Relaxed structures from a DFT study of a Si dangling bond (backed by two O and one Si) near the interface of SiO2 on Si0.75Ge0.25(110) strained to Si

They can include metastable forms and reference structures, such as a clean host or a free molecule. Learned potentials proposed many of the starting structures, and made any amorphous part.

A reaction's end (Ge24H7O73Si128, charge -1), relaxed in r2SCAN:
232
Lattice="10.8886 0 0 0 11.5491 0 -0.1192 0.8476 31.2664" pbc="T T T"
Si 1.51 4.109 0.525
Si 1.491 0.325 0.612
Si 7.938 2.159 0.617
Si 7.975 6.075 0.607
Si 2.9 2.209 0.749
Si 2.866 6.046 0.675
Si 1.462 7.905 0.659
Si 2.728 9.886 0.698
Si 6.635 0.215 0.843
Si 6.689 4.134 0.822
Si 6.722 8.033 0.833
Si 8.079 9.935 0.807
Si 9.5 2.204 2.441
Si 0.027 4.122 2.441
Si 9.501 6.025 2.446
Si 0.012 0.307 2.501
Ge 0.02 7.953 2.572
Si 9.546 9.928 2.618
Si 4.036 6.049 2.704
Si 3.997 9.907 2.683
Si 5.352 0.254 2.772
Si 4.044 2.186 2.769
Ge 5.41 4.123 2.798
Ge 5.404 7.995 2.783
Si 1.249 0.272 4.536
Si 8.17 2.196 4.456
Si 1.292 4.16 4.48
Si 8.209 6.043 4.481
Si 6.79 0.293 4.61
Ge 2.624 2.202 4.636
Si 6.863 4.13 4.649
Si 2.677 6.046 4.596
Si 1.308 7.944 4.606
Ge 2.656 9.903 4.627
Ge 8.191 9.907 4.597
Si 6.833 7.946 4.662
Si 10.862 0.246 6.502
Ge 9.475 2.171 6.472
Ge -0.01 4.152 6.488
Si 4.089 6.042 6.5
Si 9.505 6.088 6.456
Si -0.016 7.98 6.543
Si 5.47 0.26 6.558
Ge 4.087 2.21 6.583
Si 5.482 4.146 6.551
Si 5.445 7.971 6.563
Si 4.093 9.9 6.555
Si 9.521 9.891 6.573
Ge 8.141 6.062 8.421
Ge 1.355 0.268 8.464
Si 6.802 0.267 8.492
Si 2.713 2.221 8.523
Si 8.139 2.19 8.464
Si 1.345 4.108 8.476
Si 6.788 4.103 8.49
Ge 2.728 6.051 8.471
Si 1.346 7.997 8.47
Si 6.762 8.005 8.517
Si 2.75 9.875 8.493
Si 8.159 9.899 8.493
Si 9.505 2.188 10.39
Si 0.006 4.087 10.412
Si 4.089 6.083 10.429
Ge 9.561 6.065 10.4
Si 0.04 8.021 10.431
Si 9.527 9.898 10.41
Si -0.018 11.819 10.435
Si 4.026 2.202 10.456
Ge 5.432 4.125 10.459
Si 5.439 7.986 10.468
Si 4.047 9.864 10.463
Ge 5.421 11.815 10.455
Si 8.147 2.191 12.318
Si 2.702 2.188 12.388
Si 1.343 4.108 12.357
Si 6.8 4.095 12.416
Ge 2.703 6.07 12.36
Ge 8.149 6.058 12.386
Si 1.322 8.019 12.412
Si 6.752 7.988 12.424
Si 2.732 9.895 12.417
Ge 8.174 9.892 12.383
Si 1.366 11.802 12.355
Si 6.791 11.833 12.421
Ge 9.549 2.222 14.239
Si 4.086 2.177 14.298
Si 5.455 4.081 14.346
Si 0.008 4.173 14.29
Si 9.559 6.098 14.295
Si 9.522 9.825 14.35
Ge 0.013 11.764 14.331
Ge 4.103 6.057 14.362
Si 0.059 7.973 14.399
Si 5.439 8.024 14.386
Si 4.052 9.914 14.397
Si 5.448 11.818 14.364
Si 2.705 2.181 16.182
Si 1.428 4.142 16.164
Ge 8.139 6.084 16.21
Ge 8.247 2.207 16.265
Si 6.785 4.109 16.287
Si 2.675 6.106 16.259
Si 2.666 9.817 16.331
Si 8.143 9.885 16.251
Si 1.389 11.796 16.285
Si 6.828 11.828 16.294
Si 6.719 8.021 16.376
Ge 1.123 7.957 16.581
Si 4.024 2.184 18.099
Si 0.172 4.212 18.116
Si 9.701 2.265 18.188
Si 5.407 4.051 18.216
Si 9.434 5.898 18.188
Si 4.035 5.978 18.173
Si 9.357 10.026 18.248
Si 0.044 11.761 18.224
Si 5.405 11.852 18.177
Si 5.27 7.949 18.323
Si 4.026 9.993 18.279
Si 9.743 7.948 19.233
H 3.137 2.163 19.302
O 8.367 5.209 19.252
O 8.603 2.519 19.409
O 8.321 10.643 19.378
O 1.058 4.349 19.518
O 6.259 3.792 19.627
O 3.138 5.981 19.562
O 0.931 11.578 19.606
O 3.284 10.408 19.716
O 6.087 11.889 19.69
O 6.004 7.69 19.798
Si 7.846 3.855 19.932
H 8.465 7.912 20.02
Si 1.957 5.334 20.438
Si 1.904 10.666 20.524
Si 7.238 11.064 20.462
O 1.359 9.191 20.839
Si 0.337 7.952 21.018
O 1.107 6.521 21.116
Si 6.078 8.254 21.297
O 6.667 9.761 21.252
O 8.188 3.954 21.498
O 2.558 4.46 21.65
O 7.918 12.032 21.561
O 2.002 11.443 21.943
O 4.611 8.309 22.011
O 6.925 7.253 22.28
H 10.578 8.163 22.327
O 3.136 2.082 22.632
O 4.97 3.991 22.643
Si 3.378 3.674 22.756
Si 8.692 4.545 22.894
O 9.116 6.119 22.884
Si 7.647 0.852 23.097
Si 2.093 0.964 23.147
O 6.522 1.984 23.235
O 9.967 3.719 23.424
Si 8.076 7.249 23.429
O 0.701 1.678 23.588
Si 4.446 8.357 23.616
Si 6.069 3.445 23.707
O 8.418 8.834 23.655
O 9.02 1.284 23.805
O 7.041 11.127 23.845
O 7.387 4.369 23.854
O 3.203 9.287 24.023
Si 10.22 2.293 24.157
O 4.107 6.874 24.212
O 2.916 4.064 24.275
O 5.822 8.905 24.283
Si 7.244 9.665 24.44
O 2.644 11.778 24.489
H 0.39 9.163 24.696
O 0.764 10.034 24.85
O 7.834 6.809 24.996
Si 2.358 10.267 24.993
O 5.332 3.392 25.155
Si 3.842 3.848 25.593
Si 3.565 6.74 25.737
O 10.165 2.552 25.769
O 1.966 7.034 25.805
O 7.607 9.857 26.007
O 10.267 7.172 26.114
O 9.084 4.883 26.326
Si 8.797 6.471 26.253
O 3.892 5.281 26.352
O 3.217 2.705 26.53
O 2.831 10.051 26.537
H 6.742 12.228 26.47
O 4.338 7.873 26.58
Si 9.48 3.439 26.937
Si 0.786 7.049 26.908
Si 6.783 10.864 26.995
O 5.295 10.3 27.162
Si 4.054 9.302 27.285
O 8.141 2.795 27.599
O 8.103 7.034 27.597
O 1.36 1.304 27.8
O 0.9 5.738 27.824
O 0.996 8.285 27.913
Si 2.633 2.279 27.959
O 10.476 3.591 28.211
O 7.461 10.857 28.465
O 9.85 12.02 28.541
O 2.166 3.621 28.745
O 9.669 9.417 28.718
O 3.735 1.48 28.84
Si 0.795 4.476 28.808
O 3.857 8.914 28.848
O 7.364 4.947 28.896
O 5.936 2.821 29.047
Si 7.456 3.349 28.963
Si 7.41 6.547 28.966
Si 0.521 12.119 28.965
O 5.907 7.15 29.063
Si 0.343 9.176 29.072
O 1.096 10.611 29.133
Si 8.923 10.804 29.099
Si 4.765 8.003 29.841
Si 4.807 2.058 29.904
O 8.309 2.915 30.285
O 0.551 4.915 30.347
O 8.311 6.976 30.259
O 0.639 1.328 30.393
O 0.465 8.515 30.539
O 3.781 6.996 30.643
O 8.871 10.911 30.704
O 5.524 0.901 30.774
O 5.527 9.008 30.849
H 3.549 10.746 30.821
O 4.011 3.054 30.901
H 5.595 5.03 30.971

A reaction's end (Ge24H7O73Si128, charge -1), relaxed in r2SCAN:
232
Lattice="10.8886 0 0 0 11.5491 0 -0.1192 0.8476 31.2664" pbc="T T T"
Si 1.499 4.097 0.535
Si 1.492 0.325 0.613
Si 7.933 2.158 0.626
Si 7.968 6.077 0.62
Si 1.46 7.902 0.636
Si 2.855 6.035 0.678
Si 2.725 9.883 0.695
Si 6.627 0.215 0.842
Si 2.896 2.207 0.765
Si 6.684 4.133 0.827
Si 6.714 8.034 0.838
Si 8.074 9.938 0.799
Si 9.493 2.199 2.449
Si 0.017 4.117 2.448
Si 0.004 0.301 2.499
Si 9.495 6.023 2.454
Ge 0.015 7.95 2.554
Si 9.538 9.923 2.614
Si 4.025 6.046 2.708
Si 3.987 9.904 2.684
Si 5.346 0.248 2.773
Si 4.042 2.182 2.779
Ge 5.402 4.122 2.8
Ge 5.395 7.993 2.788
Si 1.238 0.267 4.536
Si 8.16 2.19 4.459
Si 1.283 4.156 4.483
Si 8.2 6.04 4.485
Si 6.782 0.287 4.609
Ge 2.613 2.196 4.639
Si 6.855 4.125 4.65
Si 2.667 6.043 4.598
Si 1.297 7.94 4.593
Ge 2.645 9.898 4.627
Ge 8.183 9.901 4.595
Si 6.823 7.942 4.666
Si 10.851 0.24 6.504
Ge 9.465 2.165 6.474
Ge -0.021 4.146 6.489
Si 5.47 4.139 6.549
Si 4.079 6.037 6.501
Si 9.494 6.083 6.458
Si 10.863 7.975 6.531
Si 5.458 0.253 6.554
Ge 4.075 2.203 6.585
Si 5.434 7.966 6.567
Si 4.081 9.893 6.555
Si 9.511 9.885 6.572
Ge 8.126 6.055 8.421
Ge 1.343 0.26 8.469
Si 6.79 0.259 8.485
Si 2.701 2.214 8.526
Si 8.127 2.183 8.464
Si 1.333 4.101 8.477
Si 6.774 4.096 8.487
Ge 2.717 6.044 8.47
Si 1.335 7.99 8.455
Si 6.749 7.998 8.522
Si 2.738 9.867 8.493
Si 8.147 9.891 8.492
Si 9.49 2.179 10.393
Si -0.009 4.079 10.41
Si 4.075 6.077 10.429
Ge 9.545 6.056 10.399
Si 0.025 8.01 10.409
Si 9.515 9.888 10.409
Si -0.033 11.81 10.44
Ge 5.406 11.807 10.442
Si 4.011 2.194 10.459
Ge 5.417 4.117 10.454
Si 5.43 7.979 10.477
Si 4.035 9.855 10.464
Si 8.133 2.182 12.323
Si 2.683 2.178 12.392
Si 1.323 4.095 12.355
Si 6.784 4.087 12.408
Ge 8.139 6.045 12.388
Ge 2.682 6.059 12.355
Si 1.308 8.012 12.383
Si 6.744 7.982 12.437
Si 2.712 9.889 12.415
Ge 8.164 9.888 12.383
Si 1.347 11.794 12.363
Si 6.777 11.822 12.4
Si 4.073 2.161 14.294
Ge 9.526 2.208 14.252
Si 0.006 4.147 14.298
Si 5.435 4.069 14.333
Ge 4.096 6.058 14.347
Si 9.535 6.067 14.31
Si -0.007 7.972 14.332
Si 5.429 11.808 14.331
Si 5.43 8.021 14.403
Si 9.492 9.843 14.366
Si 4.03 9.905 14.395
Ge 0.014 11.767 14.352
Si 2.774 2.157 16.234
Si 1.454 4.085 16.155
Ge 8.109 6.063 16.224
Ge 8.226 2.184 16.282
Si 6.77 4.091 16.261
Si 2.691 6.041 16.261
Si 8.109 9.881 16.27
Si 1.364 11.831 16.336
Si 6.79 11.809 16.256
Ge 1.231 7.958 16.398
Si 6.696 8.01 16.403
Si 2.683 9.884 16.365
Si 0.196 4.194 18.083
Si 9.566 5.967 18.079
Si 4.109 2.176 18.177
Si 9.703 2.294 18.199
Si 5.445 4.098 18.21
Si 4.011 5.969 18.19
Si 9.45 9.919 18.179
Si 5.449 11.8 18.187
Si -0.009 11.765 18.272
Si 5.231 7.94 18.353
Si 10.763 7.963 18.435
Si 3.993 9.986 18.354
O 8.615 5.412 19.321
H 3.185 2.162 19.353
O 8.641 2.679 19.409
O 1.03 4.365 19.51
O 8.509 10.223 19.506
O 6.386 4.05 19.574
O 3.128 5.946 19.573
O 6.368 11.765 19.558
O 0.842 11.496 19.66
O 5.934 7.645 19.833
O 3.185 10.348 19.755
Si 7.966 4.065 19.922
H 8.104 7.647 19.953
H 8.679 7.848 20.385
Si 7.4 10.893 20.443
Si 1.922 5.345 20.46
Si 1.827 10.623 20.616
Si 0.22 7.944 20.877
O 1.104 6.542 21.135
O 1.294 9.201 21.122
Si 6.057 8.214 21.334
O 6.648 9.718 21.27
O 8.235 4.1 21.495
O 8.057 11.911 21.516
O 2.53 4.433 21.646
O 4.59 8.3 22.031
O 1.994 11.511 21.96
O 6.905 7.237 22.339
O 4.985 4.016 22.598
O 3.186 2.095 22.685
Si 3.394 3.697 22.754
Si 8.722 4.61 22.927
Si 7.706 0.849 23.01
O 6.61 2.025 23.04
O 9.152 6.176 22.976
Si 2.117 0.996 23.185
O 9.983 3.748 23.433
Si 8.081 7.294 23.467
O 0.737 1.727 23.632
Si 6.103 3.434 23.626
Si 4.432 8.373 23.634
O 8.396 8.887 23.664
O 9.061 1.291 23.75
O 7.036 11.188 23.812
O 7.397 4.377 23.852
O 3.18 9.291 24.031
Si 10.229 2.32 24.156
O 4.136 6.887 24.233
H 0.367 9.554 24.221
O 2.956 4.106 24.275
O 5.795 8.975 24.289
Si 7.22 9.73 24.431
O 2.642 11.77 24.512
O 7.814 6.861 25.033
O 0.775 9.908 25.015
Si 2.356 10.259 25.026
O 5.354 3.295 25.069
Si 3.905 3.83 25.567
O 10.13 2.556 25.768
Si 3.606 6.712 25.756
O 2.003 6.949 25.839
O 7.584 9.937 25.997
O 10.273 7.151 26.115
O 9.045 4.889 26.329
O 4.016 5.255 26.336
Si 8.795 6.486 26.266
O 3.255 2.707 26.516
H 6.639 12.265 26.503
O 4.343 7.866 26.605
O 2.849 10.065 26.562
Si 9.46 3.451 26.938
Si 0.794 7.059 26.9
Si 6.754 10.9 27.017
O 5.302 10.273 27.243
Si 4.049 9.288 27.316
O 8.132 2.797 27.614
O 8.117 7.049 27.622
O 1.37 1.326 27.786
Si 2.644 2.302 27.94
O 0.869 5.787 27.884
O 1.008 8.321 27.875
O 10.473 3.603 28.198
O 7.475 10.909 28.466
O 9.865 12.047 28.548
O 2.169 3.649 28.713
O 9.679 9.444 28.708
O 3.733 1.502 28.839
Si 0.786 4.487 28.809
O 7.382 4.956 28.919
O 3.828 8.884 28.874
Si 7.457 3.356 28.978
Si 7.42 6.556 28.982
Si 0.357 9.195 29.043
Si 0.54 12.139 28.956
O 5.933 2.844 29.067
O 5.911 7.147 29.081
O 1.11 10.63 29.125
Si 8.936 10.83 29.095
Si 4.8 2.074 29.909
Si 4.758 7.986 29.856
O 8.31 2.911 30.298
O 8.314 6.988 30.279
O 0.663 1.346 30.387
O 0.541 4.877 30.364
O 0.481 8.52 30.507
O 3.789 6.967 30.663
O 8.877 10.918 30.705
O 5.513 0.911 30.776
H 3.553 10.752 30.824
O 4.001 3.063 30.91
O 5.511 9.001 30.863
H 5.591 5.026 30.976

A reaction's end (Ge24H7O73Si128, charge -1), relaxed in r2SCAN:
232
Lattice="10.8886 0 0 0 11.5491 0 -0.1192 0.8476 31.2664" pbc="T T T"
Si 1.499 4.112 0.541
Si 1.487 0.334 0.614
Si 7.928 2.171 0.635
Si 7.966 6.088 0.62
Si 1.46 7.913 0.641
Si 2.858 6.052 0.67
Si 2.724 9.895 0.695
Si 6.628 0.224 0.848
Si 2.889 2.217 0.772
Si 6.68 4.146 0.832
Si 6.712 8.044 0.84
Si 8.073 9.945 0.799
Si 0.002 0.309 2.501
Si 9.494 2.209 2.452
Si 0.018 4.128 2.454
Si 9.493 6.03 2.454
Ge 0.013 7.958 2.557
Si 9.537 9.931 2.614
Si 4.025 6.053 2.703
Si 3.987 9.91 2.682
Si 5.344 0.254 2.777
Si 4.039 2.188 2.784
Ge 5.4 4.128 2.805
Ge 5.394 8 2.789
Si 1.237 0.272 4.537
Si 8.161 2.196 4.462
Si 1.283 4.161 4.489
Si 8.199 6.045 4.486
Si 6.783 0.292 4.611
Ge 2.612 2.201 4.645
Si 2.667 6.048 4.596
Si 1.296 7.945 4.595
Ge 2.644 9.902 4.623
Ge 8.182 9.906 4.597
Si 6.854 4.13 4.654
Si 6.823 7.947 4.666
Si 10.85 0.241 6.504
Ge 9.465 2.167 6.478
Ge -0.021 4.149 6.495
Si 4.081 6.04 6.5
Si 9.493 6.085 6.46
Si 10.861 7.976 6.534
Si 4.081 9.896 6.549
Si 5.459 0.255 6.556
Ge 4.075 2.205 6.59
Si 5.471 4.141 6.553
Si 5.435 7.969 6.567
Si 9.509 9.886 6.576
Ge 8.125 6.054 8.423
Ge 1.343 0.256 8.463
Si 6.788 0.259 8.49
Si 2.698 2.211 8.529
Si 8.127 2.182 8.469
Si 1.337 4.102 8.481
Si 6.774 4.094 8.493
Ge 2.72 6.044 8.47
Si 1.337 7.989 8.456
Si 6.747 7.998 8.525
Si 2.74 9.866 8.485
Si 8.145 9.891 8.498
Si 9.502 2.178 10.389
Si -0.003 4.079 10.415
Si 4.076 6.072 10.431
Ge 9.547 6.054 10.398
Si 0.026 8.012 10.411
Si 9.514 9.889 10.417
Si -0.028 11.806 10.436
Ge 5.403 11.801 10.447
Si 4.005 2.187 10.465
Ge 5.412 4.108 10.458
Si 5.426 7.977 10.478
Si 4.026 9.849 10.458
Si 8.147 2.176 12.315
Si 2.68 2.169 12.402
Si 1.321 4.087 12.369
Si 6.786 4.067 12.407
Ge 2.686 6.049 12.364
Ge 8.12 6.034 12.375
Si 1.316 8.006 12.377
Si 6.738 7.979 12.439
Si 2.72 9.886 12.414
Ge 8.159 9.884 12.392
Si 1.347 11.784 12.362
Si 6.784 11.828 12.399
Si 4.061 2.155 14.311
Ge 9.514 2.188 14.265
Si 5.443 4.046 14.338
Si -0.006 4.131 14.313
Ge 4.131 6.045 14.334
Si 9.503 6.034 14.298
Si -0.043 7.936 14.293
Si 5.443 11.81 14.323
Si 5.424 8.046 14.397
Si 9.492 9.838 14.375
Si 4.029 9.935 14.393
Ge 0.018 11.756 14.353
Si 2.735 2.123 16.242
Si 1.42 4.071 16.194
Ge 8.057 6.049 16.192
Ge 1.325 7.879 16.246
Ge 8.213 2.167 16.303
Si 6.745 4.061 16.292
Si 2.752 5.965 16.254
Si 8.136 9.878 16.302
Si 1.346 11.792 16.346
Si 6.769 11.78 16.273
Si 6.691 8.026 16.401
Si 2.669 9.854 16.403
Si 0.157 4.263 18.132
Si 9.356 5.872 18.144
Si 4.07 2.104 18.179
Si 9.689 2.353 18.217
Si 5.402 4.013 18.25
Si 4.058 5.949 18.203
Si 9.516 10.059 18.192
Si 5.409 11.709 18.204
Si 0.601 8.795 18.302
Si 0.014 11.895 18.305
Si 5.253 7.943 18.364
Si 3.879 9.931 18.438
H 9.728 7.242 18.568
O 8.342 5.317 19.31
H 3.155 2.118 19.362
O 8.593 2.614 19.431
O 1.038 4.388 19.539
O 6.425 11.671 19.509
O 3.148 5.971 19.576
O 8.582 10.1 19.57
O 6.258 3.846 19.671
O 0.854 11.714 19.727
O 6.084 7.671 19.791
O 3.152 10.341 19.889
Si 7.843 3.941 19.973
Si 1.92 5.407 20.445
Si 7.449 10.847 20.441
Si 0.338 8.056 20.478
Si 1.754 10.714 20.65
O 1.045 6.659 20.964
H 9.839 7.965 20.983
O 1.003 9.374 21.213
Si 6.116 8.193 21.311
O 6.694 9.702 21.307
O 8.228 4.036 21.521
O 8.064 11.913 21.496
O 2.492 4.611 21.727
O 4.64 8.242 21.997
O 1.985 11.53 22.026
O 6.981 7.209 22.289
O 3.108 2.188 22.632
O 4.966 4.043 22.611
Si 3.364 3.777 22.769
Si 8.719 4.587 22.939
Si 7.7 0.849 22.991
O 6.591 2.019 23.029
O 9.178 6.148 22.966
Si 2.121 1.05 23.21
O 9.982 3.741 23.462
Si 8.114 7.275 23.457
Si 6.088 3.431 23.623
Si 4.476 8.367 23.602
O 8.449 8.867 23.635
O 9.046 1.297 23.744
O 0.731 1.724 23.703
O 7.051 11.171 23.787
O 7.385 4.373 23.857
O 3.274 9.357 23.983
H 0.485 9.681 24.051
Si 10.212 2.312 24.187
O 4.124 6.901 24.217
O 5.862 8.921 24.245
O 2.949 4.135 24.306
Si 7.267 9.713 24.399
O 2.731 11.841 24.514
O 0.847 9.965 24.895
O 7.839 6.856 25.022
Si 2.428 10.312 24.977
O 5.344 3.283 25.067
Si 3.912 3.845 25.584
O 10.098 2.54 25.795
Si 3.621 6.727 25.751
O 2.018 6.951 25.847
O 7.622 9.922 25.965
O 10.286 7.152 26.121
O 9.048 4.891 26.336
O 4.053 5.278 26.336
Si 8.807 6.489 26.27
H 6.72 0.717 26.466
O 3.256 2.735 26.541
O 2.863 10.074 26.524
O 4.367 7.887 26.582
Si 0.807 7.063 26.906
Si 9.448 3.455 26.957
Si 6.793 10.898 26.976
O 5.32 10.305 27.165
Si 4.073 9.314 27.282
O 8.118 2.809 27.63
O 8.119 7.057 27.617
O 1.365 1.341 27.79
O 0.876 5.794 27.892
O 1.025 8.332 27.872
Si 2.639 2.315 27.957
O 10.466 3.614 28.211
O 7.481 10.885 28.441
O 9.862 12.048 28.545
O 2.161 3.657 28.736
O 9.69 9.443 28.703
Si 0.78 4.498 28.823
O 3.862 8.929 28.845
O 3.726 1.508 28.852
O 7.373 4.971 28.922
Si 7.444 3.372 28.991
Si 7.419 6.571 28.98
Si 0.368 9.203 29.042
Si 0.535 12.147 28.956
O 5.92 2.861 29.075
O 5.913 7.168 29.073
O 1.115 10.641 29.119
Si 8.937 10.825 29.089
Si 4.762 8.015 29.843
Si 4.795 2.082 29.92
O 8.301 2.927 30.306
O 8.312 7.002 30.278
O 0.654 1.351 30.389
O 0.531 4.894 30.374
O 0.489 8.529 30.505
O 3.774 7.004 30.638
O 8.864 10.916 30.696
O 5.516 0.919 30.779
H 3.546 10.762 30.819
O 3.998 3.07 30.921
O 5.513 9.019 30.861
H 5.586 5.039 30.981

A reaction's end (Ge24H7O73Si128, charge -1), relaxed in r2SCAN:
232
Lattice="10.8886 0 0 0 11.5491 0 -0.1192 0.8476 31.2664" pbc="T T T"
Si 1.468 0.328 0.625
Si 1.474 4.107 0.553
Si 7.946 6.09 0.642
Si 1.442 7.909 0.646
Si 7.907 2.168 0.658
Si 2.836 6.043 0.684
Si 2.707 9.89 0.706
Si 2.862 2.214 0.792
Si 6.662 4.145 0.847
Si 8.052 9.944 0.807
Si 6.607 0.222 0.863
Si 6.688 8.044 0.852
Si 10.874 0.3 2.51
Si 9.479 2.201 2.466
Si -0.002 4.122 2.466
Si 9.477 6.027 2.468
Ge -0.001 7.952 2.565
Si 9.519 9.923 2.62
Si 4.008 6.048 2.714
Si 3.97 9.904 2.696
Si 5.326 0.247 2.79
Si 4.023 2.182 2.796
Ge 5.381 4.123 2.816
Ge 5.377 7.995 2.802
Si 1.226 0.262 4.544
Si 8.148 2.186 4.472
Si 1.272 4.153 4.495
Si 8.187 6.037 4.496
Si 6.771 0.283 4.619
Si 2.655 6.04 4.607
Si 1.286 7.937 4.601
Ge 2.632 9.894 4.639
Ge 8.17 9.896 4.603
Ge 2.599 2.192 4.656
Si 6.843 4.122 4.657
Si 6.81 7.938 4.676
Si 10.843 0.23 6.51
Ge 9.46 2.155 6.483
Ge 10.86 4.138 6.5
Si 4.073 6.028 6.507
Si 9.487 6.074 6.465
Si 10.853 7.966 6.537
Si 5.451 0.244 6.564
Ge 4.068 2.193 6.595
Si 5.462 4.129 6.554
Si 5.427 7.957 6.578
Si 4.075 9.885 6.563
Si 9.502 9.876 6.578
Ge 8.123 6.04 8.425
Ge 1.341 0.244 8.47
Si 6.788 0.246 8.491
Si 2.695 2.199 8.533
Si 8.126 2.168 8.472
Si 1.33 4.087 8.484
Si 6.774 4.08 8.485
Ge 2.715 6.029 8.477
Si 1.336 7.976 8.454
Si 6.748 7.983 8.529
Si 2.738 9.854 8.502
Si 8.143 9.878 8.499
Si 9.495 2.159 10.397
Si -0.007 4.06 10.418
Ge 5.418 4.093 10.445
Ge 9.545 6.035 10.4
Si 4.081 6.056 10.432
Si 0.021 7.993 10.4
Si 9.515 9.873 10.413
Si -0.027 11.79 10.442
Ge 5.409 11.789 10.446
Si 4.012 2.173 10.46
Si 5.435 7.958 10.485
Si 4.043 9.835 10.47
Si 8.144 2.152 12.328
Si 2.696 2.153 12.397
Si 1.333 4.066 12.36
Si 6.786 4.055 12.392
Ge 2.695 6.031 12.363
Ge 8.131 6.015 12.382
Si 1.329 7.99 12.352
Si 6.748 7.961 12.446
Si 2.734 9.864 12.428
Ge 8.164 9.87 12.385
Si 1.368 11.764 12.354
Si 6.777 11.801 12.405
Si 4.081 2.131 14.302
Ge 9.551 2.147 14.252
Si 5.445 4.041 14.312
Si 0.015 4.105 14.302
Ge 4.124 6.043 14.348
Si 9.545 6.021 14.287
Si -0.031 7.939 14.253
Ge 0.054 11.723 14.346
Si 5.439 11.778 14.34
Si 5.455 8.013 14.424
Si 9.496 9.829 14.366
Si 4.035 9.885 14.429
Si 1.484 4.058 16.148
Si 6.854 4.039 16.178
Ge 8.132 6.048 16.202
Ge 1.263 7.939 16.236
Si 2.798 2.122 16.253
Ge 8.22 2.107 16.26
Si 2.719 6.013 16.264
Si 8.124 9.883 16.284
Si 1.393 11.787 16.336
Si 6.723 11.752 16.311
Si 6.724 7.994 16.432
Si 2.719 9.83 16.437
Si 5.553 3.982 18.088
Si 0.227 4.22 18.071
Si 4.163 5.842 18.111
Si 9.576 5.966 18.07
Si 4.173 2.09 18.169
Si 9.693 2.352 18.153
Si 10.739 7.995 18.189
Si 9.482 9.993 18.196
Si 5.305 11.563 18.234
Si 0.002 11.875 18.262
Si 5.25 7.889 18.376
Si 3.701 9.707 18.638
H 3.255 2.252 19.339
O 8.699 2.759 19.409
O 8.652 5.513 19.37
O 6.436 4.075 19.495
O 1.046 4.422 19.509
O 6.364 11.621 19.517
O 3.477 5.448 19.56
O 8.559 10.124 19.564
Si 1.619 8.229 19.718
O 0.884 11.843 19.658
O 6.077 7.62 19.816
Si 7.992 4.132 19.91
O 3.249 10.704 19.975
Si 2.095 5.325 20.362
Si 7.407 10.831 20.443
O 1.585 6.835 20.627
Si 1.77 10.891 20.63
O 1.119 9.412 20.774
H 9.516 7.598 21.028
H 9.53 8.341 21.032
Si 6.09 8.168 21.325
O 6.697 9.666 21.32
O 8.216 4.151 21.491
O 8.028 11.907 21.487
O 2.381 4.587 21.77
O 4.602 8.255 21.993
O 1.728 11.537 22.105
O 6.92 7.197 22.347
O 3.036 2.149 22.634
O 4.89 4.017 22.585
Si 3.293 3.744 22.774
Si 8.67 4.634 22.941
Si 7.665 0.86 22.975
O 6.58 2.051 22.992
O 9.151 6.187 23.025
Si 2.026 1.06 23.264
O 9.901 3.756 23.484
Si 8.063 7.296 23.503
Si 6.039 3.445 23.59
Si 4.421 8.378 23.597
O 9.016 1.289 23.734
O 8.383 8.891 23.663
O 0.691 1.79 23.797
O 7.312 4.42 23.821
O 6.989 11.201 23.78
O 3.193 9.344 23.969
H 0.386 9.658 24.144
Si 10.138 2.335 24.215
O 4.092 6.908 24.218
O 2.904 4.1 24.317
O 5.787 8.963 24.258
Si 7.197 9.748 24.405
O 2.664 11.822 24.533
O 5.314 3.277 25.042
O 0.79 9.945 24.966
Si 2.372 10.29 24.996
O 7.788 6.88 25.066
Si 3.888 3.831 25.582
O 10.01 2.542 25.82
Si 3.597 6.723 25.753
O 1.994 6.949 25.859
O 7.562 9.963 25.968
O 10.257 7.15 26.129
O 4.03 5.269 26.325
Si 8.774 6.503 26.296
O 8.995 4.902 26.364
H 6.632 0.74 26.502
O 2.843 10.053 26.532
O 3.257 2.723 26.557
O 4.348 7.873 26.595
Si 0.779 7.062 26.914
Si 9.393 3.467 26.986
Si 6.741 10.919 27.002
O 5.285 10.295 27.218
Si 4.045 9.295 27.302
O 8.07 2.814 27.659
O 8.107 7.075 27.651
O 1.346 1.341 27.794
O 0.843 5.793 27.902
O 0.995 8.33 27.881
Si 2.62 2.314 27.967
O 10.429 3.618 28.227
O 7.459 10.907 28.452
O 9.843 12.056 28.556
O 2.132 3.658 28.736
O 9.665 9.452 28.712
Si 0.75 4.497 28.832
O 3.698 1.509 28.874
O 3.821 8.902 28.862
Si 7.409 3.382 29.021
O 7.36 4.981 28.952
Si 7.403 6.58 29.007
Si 0.342 9.205 29.049
Si 0.517 12.149 28.963
O 5.882 2.883 29.103
O 5.894 7.169 29.094
O 1.094 10.641 29.124
Si 8.914 10.835 29.096
Si 4.764 2.087 29.941
Si 4.735 8.005 29.861
O 8.272 2.924 30.327
O 8.297 7.012 30.303
O 0.641 1.349 30.397
O 0.509 4.889 30.385
O 0.466 8.532 30.514
O 3.758 6.985 30.658
O 8.843 10.922 30.704
O 5.493 0.925 30.795
H 3.531 10.76 30.832
O 3.966 3.074 30.94
O 5.481 9.014 30.878
H 5.571 5.034 30.995
